Relaxed crystal structures

LiSn2S4 (C2/m), relaxed in r2SCAN:
{"group": "C2/m", "cell": {"a": 14.083, "b": 3.743, "c": 6.453, "beta": 115.75}, "sites": [["Li", "2a", 0, 0, 0], ["Sn", "4i", 0.2642, 0, 0.2692], ["S", "4i", 0.1274, 0, 0.451], ["S", "4i", 0.3641, 0, 0.0124]]}

KMo2S4 (C2/m), relaxed in r2SCAN:
{"group": "C2/m", "cell": {"a": 15.98, "b": 3.324, "c": 5.736, "beta": 103.07}, "sites": [["K", "2a", 0, 0, 0], ["Mo", "4i", 0.254, 0, 0.3099], ["S", "4i", 0.1406, 0, 0.5172], ["S", "4i", 0.3324, 0, -0.0313]]}

KSn2S4 (C2/m), relaxed in r2SCAN:
{"group": "C2/m", "cell": {"a": 15.644, "b": 3.828, "c": 6.451, "beta": 96.71}, "sites": [["K", "2a", 0, 0, 0], ["Sn", "4i", 0.251, 0, 0.7482], ["S", "4i", 0.1547, 0, 0.3858], ["S", "4i", 0.3454, 0, 0.1105]]}

LiTa2S4 (P-3m1), relaxed in r2SCAN:
{"group": "P-3m1", "cell": {"a": 3.351, "c": 12.724}, "sites": [["Li", "1a", 0, 0, 0], ["Ta", "2c", 0, 0, 0.2554], ["S", "2d", "1/3", "2/3", 0.1307], ["S", "2d", "1/3", "2/3", 0.3744]]}

TlMo2S4 (P-3m1), relaxed in r2SCAN:
{"group": "P-3m1", "cell": {"a": 3.212, "c": 15.845}, "sites": [["Tl", "1a", 0, 0, 0], ["Mo", "2c", 0, 0, 0.2943], ["S", "2d", "1/3", "2/3", 0.1963], ["S", "2d", "1/3", "2/3", 0.3918]]}

InMo2S4 (R-3m), relaxed in r2SCAN:
{"group": "R-3m", "cell": {"a": 3.197, "c": 46.868}, "sites": [["In", "3a", 0, 0, 0], ["Mo", "6c", 0, 0, 0.2352], ["S", "6c", 0, 0, 0.065], ["S", "6c", 0, 0, 0.1313]]}

PbMo2S4 (R-3m), relaxed in r2SCAN:
{"group": "R-3m", "cell": {"a": 3.201, "c": 50.491}, "sites": [["Pb", "3a", 0, 0, 0], ["Mo", "6c", 0, 0, 0.2309], ["S", "6c", 0, 0, 0.0717], ["S", "6c", 0, 0, 0.1331]]}

Bi2InS4 (R-3m), relaxed in r2SCAN:
{"group": "R-3m", "cell": {"a": 4.073, "c": 38.019}, "sites": [["In", "3a", 0, 0, 0], ["Bi", "6c", 0, 0, 0.424], ["S", "6c", 0, 0, 0.1263], ["S", "6c", 0, 0, 0.294]]}

RbTa2S4 (Pmm2), relaxed in r2SCAN:
{"group": "Pmm2", "cell": {"a": 3.411, "b": 8.303, "c": 5.79}, "sites": [["Rb", "1a", 0, 0, 0.667], ["Ta", "1b", 0, 0.5, -0.0131], ["Ta", "1d", 0.5, 0.5, 0.4739], ["S", "2g", 0, 0.3127, 0.3144], ["S", "2h", 0.5, 0.3175, 0.815]]}

KNb2S4 (Pmm2), relaxed in r2SCAN:
{"group": "Pmm2", "cell": {"a": 3.422, "b": 7.961, "c": 5.829}, "sites": [["K", "1a", 0, 0, 0.667], ["Nb", "1b", 0, 0.5, -0.0094], ["Nb", "1d", 0.5, 0.5, 0.4801], ["S", "2g", 0, 0.3052, 0.3191], ["S", "2h", 0.5, 0.3089, 0.8204]]}

KTa2S4 (Pmm2), relaxed in r2SCAN:
{"group": "Pmm2", "cell": {"a": 3.401, "b": 7.976, "c": 5.791}, "sites": [["K", "1a", 0, 0, 0.667], ["Ta", "1b", 0, 0.5, -0.0095], ["Ta", "1d", 0.5, 0.5, 0.4768], ["S", "2g", 0, 0.3048, 0.3176], ["S", "2h", 0.5, 0.3097, 0.8179]]}
